Computed properties of Sr2H4SeS3 (Cm)

This crystal was built from SrH2S2 (P-3m1; itself a constructed crystal) by replacing 25% of the S by Se in an ordered pattern.

How was it computed?
r2SCAN+D3(BJ): meta-GGA DFT (our DFT code), gave the structure
HSE06+D3(BJ): hybrid DFT (our DFT code), relaxed for itself

Computing times, on virtual CPUs of a shared AMD EPYC server
Method | k-points | One run
r2SCAN+D3(BJ) (our DFT code) | 5×5×5 | 93 s on 1 CPU
r2SCAN+D3(BJ) (VASP) | 5×5×5 | not given
TASK (VASP) | 5×5×5 | not given
CAM-B3LYP (our DFT code) | 3×3×3 | 1.8 min on 1 CPU
HSE06+D3(BJ) (our DFT code) | 4×4×4 | 69 s on 2 CPUs
One run is the wall time to compute the 10-atom cell from scratch, at fixed geometry with those k-points, plus any analysis of its bands, orbitals and charges, which differs between methods. Semilocal runs correct the energies, forces and stresses of HSE06+D3(BJ) (our DFT code) for a coarse k-mesh, and a single run's time leaves them out.

The formation energy's elemental references include the S8 molecule. HSE06+D3(BJ) (our DFT code): In tests on layered crystals, this functional made a layer's own lattice about 1% too small, and put the layers about 3% too close. The HSE06+D3(BJ) k-mesh is coarse, which can put its gap about 0.05 eV off.

What does the calculation predict?
Band gap (eV): r2SCAN+D3(BJ) gives 3.65, HSE06+D3(BJ) gives 4.16
Formation energy (eV/atom): r2SCAN+D3(BJ) gives −1.070, HSE06+D3(BJ) gives −1.063
Volume per atom (Å³): r2SCAN+D3(BJ) gives 22.33, HSE06+D3(BJ) gives 21.37
Harmonic-mean hole mass (m_e): r2SCAN+D3(BJ) gives 0.91, HSE06+D3(BJ) gives 0.83

In r2SCAN+D3(BJ) the gap is indirect; the valence edge is mainly Se p and S p. CAM-B3LYP typically makes a semiconductor's gap 2.5 eV too wide. The hybrid CAM-B3LYP in our DFT code disagrees on the band gap, giving 7.21 eV.

What is known of its stability?
At 0 K, r2SCAN+D3(BJ) finds no imaginary vibration at the zone centre, though rVV10 in our DFT code finds a vibration that is very soft or unstable.

Where are the atoms?
data_Sr2H4SeS3
_symmetry_space_group_name_H-M 'Cm'
_symmetry_Int_Tables_number 8
_cell_length_a 14.315
_cell_length_b 4.671
_cell_length_c 8.089
_cell_angle_alpha 90
_cell_angle_beta 124.36
_cell_angle_gamma 90
loop_
_atom_site_label
_atom_site_fract_x
_atom_site_fract_y
_atom_site_fract_z
H1 0.2452 0 0.9071
H2 0.726 0 0.3956
H3 0.7677 0 0.0995
H4 0.2709 0 0.6053
Se1 0.1218 0 0.7885
S1 0.6126 0 0.2795
S2 0.8812 0 0.2169
S3 0.3845 0 0.7166
Sr1 0.9962 0 0.0011
Sr2 0.4939 0 0.4898